Relaxed structures from a DFT study of Al-Zr divacancy in Al3Zr (I4/mmm)

They can include metastable forms and reference structures, such as a clean host or a free molecule. Learned potentials proposed many of the starting structures, and made any amorphous part.

A periodic cell (Al95Zr31), relaxed in r2SCAN:
126
Lattice="8.0032 -8.0032 0 -8.0032 -8.0032 0 0 0 -17.2244" pbc="T T T"
Al -1.99 -4.003 -17.22
Al 2.001 -4.003 -17.221
Zr 0.001 -11.999 -15.172
Zr -8 -8.002 -15.181
Zr -4.002 -8.003 -15.2
Zr 0 -8.007 -15.179
Zr 4.003 -8.006 -15.205
Zr -3.992 -3.999 -15.183
Zr 0.004 -4.004 -15.184
Zr 3.996 -4.002 -15.181
Al -1.992 -13.997 -15.081
Al 1.995 -13.993 -15.081
Al -6.002 -10.001 -15.058
Al -1.996 -10.012 -15.081
Al 1.997 -10.012 -15.067
Al -1.999 -6.004 -15.056
Al 2 -6.008 -15.051
Al -1.995 -1.998 -15.064
Al 0.001 -14.006 -12.918
Al -2.004 -12.008 -12.92
Al 2.004 -12.004 -12.915
Al -4.001 -10.004 -12.922
Al 0.004 -10.001 -12.92
Al 3.999 -10.003 -12.918
Al -6.001 -8.002 -12.92
Al -2 -8.001 -12.925
Al 1.999 -8.006 -12.92
Al 6.004 -8.001 -12.921
Al -4 -6.002 -12.92
Al 0.001 -6.005 -12.923
Al 4.002 -6.003 -12.92
Al -1.999 -4 -12.92
Al 2.004 -4.001 -12.919
Al 0.004 -1.997 -12.92
Al -3.993 -11.997 -10.759
Al -0.007 -12.001 -10.759
Al 4.001 -12.003 -10.784
Al -7.999 -8.004 -10.782
Al -3.988 -8.01 -10.759
Al -0.008 -8.007 -10.773
Al 3.997 -8.004 -10.789
Al 0.004 -3.996 -10.776
Zr -6.001 -10.001 -10.659
Zr -1.994 -10.004 -10.667
Zr 1.998 -10.004 -10.661
Zr 6.001 -10.001 -10.656
Zr -1.998 -5.994 -10.658
Zr 6.002 -6.009 -10.66
Zr -6.001 -6.004 -10.64
Zr 1.998 -6.001 -10.635
Al -0.004 -14.007 -8.607
Al -2.01 -11.97 -8.58
Al 1.988 -12.005 -8.608
Al -3.937 -10.004 -8.569
Al -0.064 -10.002 -8.565
Al 3.988 -10.006 -8.609
Al -5.977 -8.01 -8.601
Al -1.998 -8.04 -8.571
Al 1.972 -8.011 -8.603
Al 6.001 -8.004 -8.618
Al -3.991 -6.01 -8.605
Al -0.008 -6.013 -8.604
Al 4.005 -5.994 -8.607
Al -2.001 -3.992 -8.62
Al 2.022 -3.986 -8.603
Al 0.009 -1.99 -8.614
Al -0.07 -11.985 -6.56
Zr -5.989 -9.996 -6.572
Zr 1.997 -10.011 -6.57
Zr -5.986 -6.015 -6.575
Zr -2 -5.961 -6.586
Zr 1.995 -5.995 -6.585
Zr 5.981 -6.039 -6.584
Zr -1.993 -1.992 -6.58
Al -3.918 -11.934 -6.483
Al -3.899 -8.073 -6.482
Al -0.098 -8.069 -6.429
Al -7.989 -7.992 -6.401
Al 3.988 -7.999 -6.434
Al -3.998 -4.004 -6.417
Al 0.014 -3.99 -6.435
Al 0.013 -13.932 -4.29
Al -2.164 -12.169 -4.308
Al 2.084 -12.007 -4.298
Zr -0.154 -10.158 -4.309
Al -3.928 -9.992 -4.326
Al 4.011 -9.986 -4.28
Al -5.974 -7.976 -4.308
Al 1.956 -8.049 -4.308
Al 6.008 -7.974 -4.283
Al -2.002 -7.92 -4.318
Al 3.949 -6.056 -4.308
Al -4.004 -6.006 -4.308
Al 0.018 -5.994 -4.335
Al -1.989 -3.991 -4.308
Al 2.031 -3.996 -4.333
Al 0.015 -1.986 -4.308
Al 1.935 -10.103 -2.187
Al -5.991 -9.99 -2.215
Al -2.003 -5.999 -2.198
Al 2.005 -6.017 -2.182
Al -1.988 -1.988 -2.18
Al -1.93 -13.923 -2.132
Al 1.931 -13.904 -2.133
Al -1.98 -10.075 -2.056
Zr 0.008 -15.994 -2.044
Zr -4.013 -7.987 -2.041
Zr -0.006 -8.008 -2.046
Zr 4.01 -8.01 -2.03
Zr -3.96 -4.001 -2.029
Zr 0.01 -3.995 -2.036
Zr 3.966 -4.024 -2.032
Al 0.001 -13.941 -0.046
Al -1.965 -12.015 -0.035
Al 1.964 -12.002 -0.045
Al 0.003 -10.069 -0.05
Al -4.002 -10.008 -0.008
Al 3.992 -10.013 -0.012
Al -6.009 -7.978 -0.015
Al -2.001 -8.017 -0.008
Al 1.993 -8.033 -0.013
Al 6.019 -7.982 -0.013
Al -4.008 -5.993 -0.011
Al -0.001 -6.017 -0.007
Al 4.01 -6 -0.009
Al 0.012 -1.992 -0.002

A periodic cell (Al95Zr31), relaxed in r2SCAN:
126
Lattice="8.0032 -8.0032 0 -8.0032 -8.0032 0 0 0 -17.2244" pbc="T T T"
Zr -3.999 -12.004 -15.192
Zr -0.001 -12.003 -15.193
Zr -4 -8.004 -15.198
Zr -0.001 -8.003 -15.198
Zr 4.002 -8.002 -15.183
Zr -4.002 -4.007 -15.187
Zr 0 -4.004 -15.191
Zr -0.001 -0.002 -15.188
Al -1.999 -14.003 -15.053
Al -2 -10.002 -15.066
Al 2 -10.004 -15.06
Al -1.999 -6.006 -15.057
Al 2.001 -6.004 -15.05
Al 2.001 -2.002 -15.056
Al -6.005 -6.004 -15.048
Al -2.003 -2.004 -15.049
Al -0.005 -13.995 -12.906
Al -2.001 -11.991 -12.908
Al 1.995 -11.994 -12.906
Al -4.003 -9.998 -12.92
Al -0.003 -9.998 -12.908
Al 3.995 -9.999 -12.915
Al -6.008 -7.999 -12.915
Al -2.001 -8.003 -12.915
Al 1.996 -8.005 -12.906
Al 5.999 -7.994 -12.912
Al -4.005 -5.997 -12.913
Al 0 -6.004 -12.91
Al 4.003 -5.999 -12.907
Al -2.004 -4.004 -12.914
Al 1.997 -3.998 -12.912
Al 0 -1.998 -12.917
Al 3.989 -11.999 -10.76
Al -3.999 -7.998 -10.762
Al 3.992 -7.993 -10.755
Al 7.995 -7.999 -10.774
Al -0.005 -3.991 -10.775
Al -3.996 -11.987 -10.738
Al -0.017 -11.968 -10.703
Zr -6.005 -9.996 -10.659
Zr -2.024 -9.988 -10.696
Zr 1.994 -9.996 -10.66
Zr 5.989 -9.997 -10.655
Al -0.016 -8.019 -10.706
Zr -2.001 -5.995 -10.658
Zr -1.999 -13.989 -10.643
Zr 1.989 -14.003 -10.631
Zr 1.994 -5.993 -10.629
Al -0.007 -14.007 -8.597
Al 1.94 -11.963 -8.594
Al -3.915 -9.991 -8.551
Al 3.96 -10 -8.608
Al -1.96 -8.079 -8.56
Al -5.989 -8.011 -8.604
Al 1.943 -8.035 -8.594
Al 5.994 -7.996 -8.614
Al -3.998 -6.012 -8.608
Al -0.006 -5.992 -8.605
Al 4.011 -5.974 -8.599
Al -2.008 -3.994 -8.622
Al 2.018 -3.984 -8.603
Al -0.001 -1.996 -8.62
Al -1.94 -11.873 -8.521
Zr 6 -10.002 -6.581
Zr -6.004 -6.014 -6.577
Zr -1.997 -5.977 -6.604
Zr 2.006 -6 -6.579
Zr 6.008 -6.009 -6.568
Zr 1.988 -1.997 -6.578
Al -3.97 -11.963 -6.458
Zr 2.01 -10.002 -6.546
Al 3.996 -8.002 -6.456
Al -0.004 -11.999 -6.414
Al 3.991 -12.007 -6.449
Al -3.954 -8.039 -6.431
Al 0.007 -4 -6.435
Al 0.003 -0.003 -6.437
Al -1.892 -9.959 -6.31
Al -0.012 -7.992 -6.349
Al 0.012 -14.021 -4.316
Al -2.001 -12.027 -4.32
Al 2.027 -12.031 -4.314
Al -4.006 -9.989 -4.322
Al 0.073 -10.015 -4.285
Al 3.999 -10.012 -4.312
Al -5.98 -8.007 -4.316
Al 2.009 -8.003 -4.309
Al 6.004 -8.006 -4.308
Al -3.965 -6.053 -4.333
Al -0.027 -6.029 -4.33
Al 3.999 -6.007 -4.323
Al -2.003 -4.028 -4.323
Al 2.003 -4.017 -4.327
Al 0.005 -2.007 -4.306
Al -1.998 -9.962 -2.289
Al -2.002 -6.055 -2.274
Al 2.015 -10.021 -2.158
Al -6.003 -6.006 -2.187
Al 2.007 -6.003 -2.189
Al 6.005 -6.011 -2.186
Al -2.001 -2.013 -2.181
Al 1.994 -2.018 -2.182
Zr -3.988 -12.006 -2.066
Zr -0.007 -12.01 -2.054
Zr -4.029 -8.016 -2.043
Zr 0.029 -8.016 -2.048
Zr 4.008 -8.012 -2.041
Zr -3.989 -4.014 -2.043
Zr -0.011 -4.015 -2.046
Zr -0.004 -0.012 -2.039
Al -0.002 -14.007 -0.008
Al -2.001 -12.002 -0.017
Al 2.002 -12.01 -0.009
Al -3.997 -10.008 -0.019
Al -0.003 -10.006 -0.017
Al 4.007 -10.011 -0.003
Al -6.008 -8.011 -0.004
Al -1.999 -8.007 -0.033
Al 2.008 -8.007 -0.004
Al 6.003 -8.007 -0.002
Al -3.999 -6.01 -0.013
Al 0.001 -6.012 -0.015
Al 4.004 -6.003 -0.008
Al -1.999 -4.018 -0.009
Al 2.002 -4.005 -0.013
Al -0.003 -2.009 -0.003

A periodic cell (Al95Zr31), relaxed in r2SCAN:
126
Lattice="8.0032 -8.0032 0 -8.0032 -8.0032 0 0 0 -17.2244" pbc="T T T"
Zr -3.991 -12.007 -15.179
Zr -0.01 -12.004 -15.175
Zr 3.999 -11.997 -15.189
Zr -3.991 -8.005 -15.179
Zr -0.01 -8.007 -15.175
Zr 3.999 -8.014 -15.189
Zr 0.002 -3.995 -15.196
Zr 0.003 -0.009 -15.196
Al -6.003 -6.003 -15.055
Al 2 -6.005 -15.055
Al -5.989 -10.006 -15.033
Al -2 -10.005 -14.988
Al 1.987 -10.005 -15.028
Al -2 -5.996 -15.029
Al 6.004 -6.012 -15.029
Al -2.001 -2.002 -15.05
Al 0.014 -14.03 -12.908
Al -2.003 -12.052 -12.902
Al 1.987 -12.018 -12.903
Al -3.987 -10.006 -12.893
Al -0.003 -10.005 -12.883
Al 3.988 -10.005 -12.91
Al -5.981 -8.005 -12.908
Al -2.003 -7.96 -12.901
Al 1.987 -7.993 -12.902
Al 6.005 -8.02 -12.922
Al -4.008 -5.989 -12.914
Al 0.014 -5.981 -12.907
Al 3.995 -6.018 -12.914
Al -1.998 -3.988 -12.922
Al 2.022 -4.003 -12.908
Al 0.023 -2.002 -12.919
Al 3.983 -12 -10.758
Al -3.869 -11.927 -10.764
Al -3.868 -8.084 -10.764
Al -7.967 -8.028 -10.782
Al 3.983 -8.011 -10.758
Al 0.036 -3.98 -10.783
Al -0.081 -11.991 -10.747
Zr -5.948 -10.006 -10.652
Zr 1.982 -10.005 -10.682
Al -0.083 -8.021 -10.742
Zr 5.999 -6.079 -10.683
Zr -5.991 -6.023 -10.651
Zr 2.011 -5.986 -10.651
Zr -2.004 -5.929 -10.682
Zr -1.994 -2.002 -10.65
Al 0.003 -14.01 -8.614
Al -2.064 -12.135 -8.612
Al 1.911 -11.977 -8.615
Al -3.697 -10.005 -8.613
Zr -0.37 -10.009 -8.622
Al 3.976 -10.005 -8.614
Al -5.903 -8.027 -8.614
Al 1.908 -8.035 -8.615
Al 6.012 -8.032 -8.614
Al -2.059 -7.879 -8.612
Al -3.993 -5.966 -8.613
Al 0.002 -5.998 -8.614
Al 4.009 -6.044 -8.613
Al -1.992 -3.975 -8.614
Al 2.101 -3.981 -8.614
Al 0.051 -2.003 -8.614
Zr -5.948 -10.006 -6.575
Zr -5.993 -6.022 -6.577
Zr 2.01 -5.987 -6.577
Zr -1.994 -2.002 -6.578
Al -0.086 -11.987 -6.488
Al 3.982 -11.999 -6.47
Al -3.87 -11.929 -6.463
Zr 1.98 -10.006 -6.548
Al -3.869 -8.083 -6.463
Al -0.088 -8.025 -6.493
Al 3.982 -8.012 -6.469
Zr 5.999 -6.08 -6.544
Zr -2.005 -5.927 -6.545
Al -7.967 -8.028 -6.445
Al 0.036 -3.98 -6.445
Al 0.014 -14.029 -4.32
Al -2.002 -12.052 -4.326
Al 1.985 -12.018 -4.326
Al -3.988 -10.006 -4.335
Al -0.003 -10.005 -4.344
Al 3.987 -10.006 -4.318
Al -5.981 -8.005 -4.319
Al -2.002 -7.959 -4.327
Al 1.984 -7.993 -4.326
Al 6.004 -8.021 -4.305
Al -4.009 -5.989 -4.314
Al 0.013 -5.982 -4.321
Al 3.994 -6.019 -4.314
Al -1.999 -3.987 -4.305
Al 2.021 -4.003 -4.319
Al 0.023 -2.002 -4.308
Al -5.989 -10.006 -2.194
Al -2 -10.005 -2.24
Al 1.987 -10.005 -2.2
Al -6.003 -6.003 -2.173
Al -2 -5.996 -2.199
Al 2 -6.005 -2.173
Al 6.004 -6.012 -2.199
Al -2.001 -2.002 -2.178
Zr -0.01 -12.005 -2.053
Zr -0.01 -8.007 -2.053
Zr -3.991 -12.007 -2.049
Zr 3.999 -11.997 -2.039
Zr -3.991 -8.005 -2.049
Zr 3.999 -8.014 -2.039
Zr 0.002 -3.995 -2.032
Zr 0.002 -0.009 -2.032
Al -0.001 -14.007 -0.002
Al -2 -12.009 -0.002
Al 1.993 -12.004 -0.002
Al -3.994 -10.005 -0.002
Al -0.006 -10.006 -0.002
Al 3.988 -10.006 -0.002
Al -5.994 -8.003 -0.002
Al -2 -8.002 -0.002
Al 1.993 -8.007 -0.002
Al 6.002 -8.003 -0.002
Al -4.002 -6 -0.002
Al -0.001 -6.004 -0.002
Al 4.001 -6.008 -0.002
Al -2.001 -4.005 -0.002
Al 2.009 -4.005 -0.002
Al 0.011 -2.002 -0.002

A periodic cell (Al95Zr31), relaxed in r2SCAN:
126
Lattice="8.0032 -8.0032 0 -8.0032 -8.0032 0 0 0 -17.2244" pbc="T T T"
Al 1.998 -8.028 -17.216
Al -0.026 -6.005 -17.216
Al 4.028 -5.998 -17.216
Al 2.004 -3.975 -17.216
Zr 0.004 -12.008 -15.166
Zr -4.005 -7.999 -15.166
Zr 0.005 -7.997 -15.161
Zr 4.002 -8.003 -15.193
Zr -3.999 -3.999 -15.168
Zr 0 -4 -15.193
Zr 3.997 -4.006 -15.161
Zr -0.002 -0.002 -15.168
Al -1.992 -13.997 -15.082
Al -5.994 -9.995 -15.082
Al -2.001 -10.003 -15.083
Al 1.993 -10.012 -15.082
Al -6.002 -6.002 -15.097
Al -2.01 -6.01 -15.082
Al -2.001 -2 -15.077
Al 2.001 -6.002 -15.049
Al 0.003 -14.009 -12.916
Al -2.001 -12.008 -12.915
Al 2.005 -12.007 -12.916
Al -4.005 -10.004 -12.915
Al 0.004 -10.003 -12.915
Al 4.002 -10.004 -12.927
Al -6.006 -8 -12.916
Al -2 -7.999 -12.915
Al 1.999 -8.003 -12.922
Al 6.004 -8.003 -12.927
Al -4.004 -5.998 -12.916
Al -0.001 -6.004 -12.922
Al 4.002 -5.999 -12.922
Al -2.002 -4.001 -12.927
Al 2.003 -4 -12.922
Al 0 -1.999 -12.927
Al 0 -12.004 -10.772
Al -4.001 -8.003 -10.773
Al 0 -8.003 -10.781
Al 4.003 -8.003 -10.799
Al -4.002 -4.001 -10.783
Al -0.001 -4 -10.799
Al 4.002 -4.001 -10.781
Al 0 0.001 -10.783
Zr -2.001 -2 -10.655
Zr -1.999 -14.004 -10.644
Zr -6.001 -10.002 -10.644
Zr -2.001 -10.003 -10.646
Zr 2 -10.005 -10.644
Zr -6.002 -6.002 -10.638
Zr -2.002 -6.003 -10.644
Zr 2.001 -6.002 -10.648
Al 0.001 -14.005 -8.601
Al -1.998 -11.995 -8.596
Al 2.001 -12.005 -8.601
Al -3.992 -10.001 -8.596
Al -0.009 -10.005 -8.596
Al 4.002 -10.009 -8.612
Al -6.002 -8.002 -8.601
Al -2.003 -8.012 -8.596
Al 1.997 -8.006 -8.615
Al 6.008 -8.003 -8.612
Al -4.002 -6.001 -8.601
Al -0.003 -6.006 -8.615
Al 4.005 -5.998 -8.615
Al -2.006 -4 -8.612
Al 2.005 -3.998 -8.615
Al 0 -1.995 -8.612
Zr -2 -14.003 -6.565
Zr -6 -10.002 -6.565
Zr 1.999 -10.004 -6.565
Zr -2.002 -6.003 -6.565
Zr 2.001 -6.002 -6.605
Zr -2.001 -2 -6.589
Zr -2.001 -10.003 -6.492
Zr -6.002 -6.002 -6.55
Al 0.006 -12.011 -6.419
Al -4.008 -7.996 -6.419
Al 0.013 -7.99 -6.439
Al 4.003 -8.004 -6.441
Al -4.001 -4 -6.392
Al -0.001 -4 -6.441
Al 3.989 -4.013 -6.439
Al -0.001 0 -6.392
Al 0.012 -14.03 -4.29
Al -2.04 -12.088 -4.342
Al 2.026 -12.016 -4.29
Al -4.086 -10.042 -4.341
Al 0.085 -9.964 -4.342
Al 4.003 -9.999 -4.301
Al -6.028 -7.99 -4.29
Al 2.028 -7.986 -4.315
Al 5.998 -8.004 -4.301
Al -1.962 -7.918 -4.341
Al -4.014 -5.976 -4.29
Al 0.016 -5.975 -4.315
Al 3.986 -6.029 -4.315
Al -1.997 -3.999 -4.301
Al 1.974 -4.017 -4.315
Al -0.002 -2.004 -4.301
Zr -2 -10.003 -2.347
Al -2.001 -2 -2.174
Al -1.873 -13.863 -2.136
Al 1.859 -10.131 -2.136
Al -5.86 -9.875 -2.136
Zr 0.071 -7.932 -2.059
Al -2.129 -6.144 -2.136
Al -6.003 -6.001 -2.15
Al 2.001 -6.002 -2.149
Zr 3.931 -4.072 -2.059
Zr 4.003 -8.003 -2.038
Zr -3.999 -3.999 -2.045
Zr -0.001 -4 -2.038
Zr -0.002 -0.002 -2.045
Al 0.004 -13.961 -0.03
Al -1.972 -11.958 -0.05
Al 1.957 -12.009 -0.03
Al -3.956 -9.974 -0.05
Al -0.045 -10.032 -0.05
Al 3.991 -10.017 -0.001
Al -5.959 -7.998 -0.03
Al -2.03 -8.048 -0.05
Al 6.016 -7.992 -0.001
Al -4.006 -6.045 -0.03
Al -2.014 -4.012 -0.001
Al 0.011 -1.987 -0.001
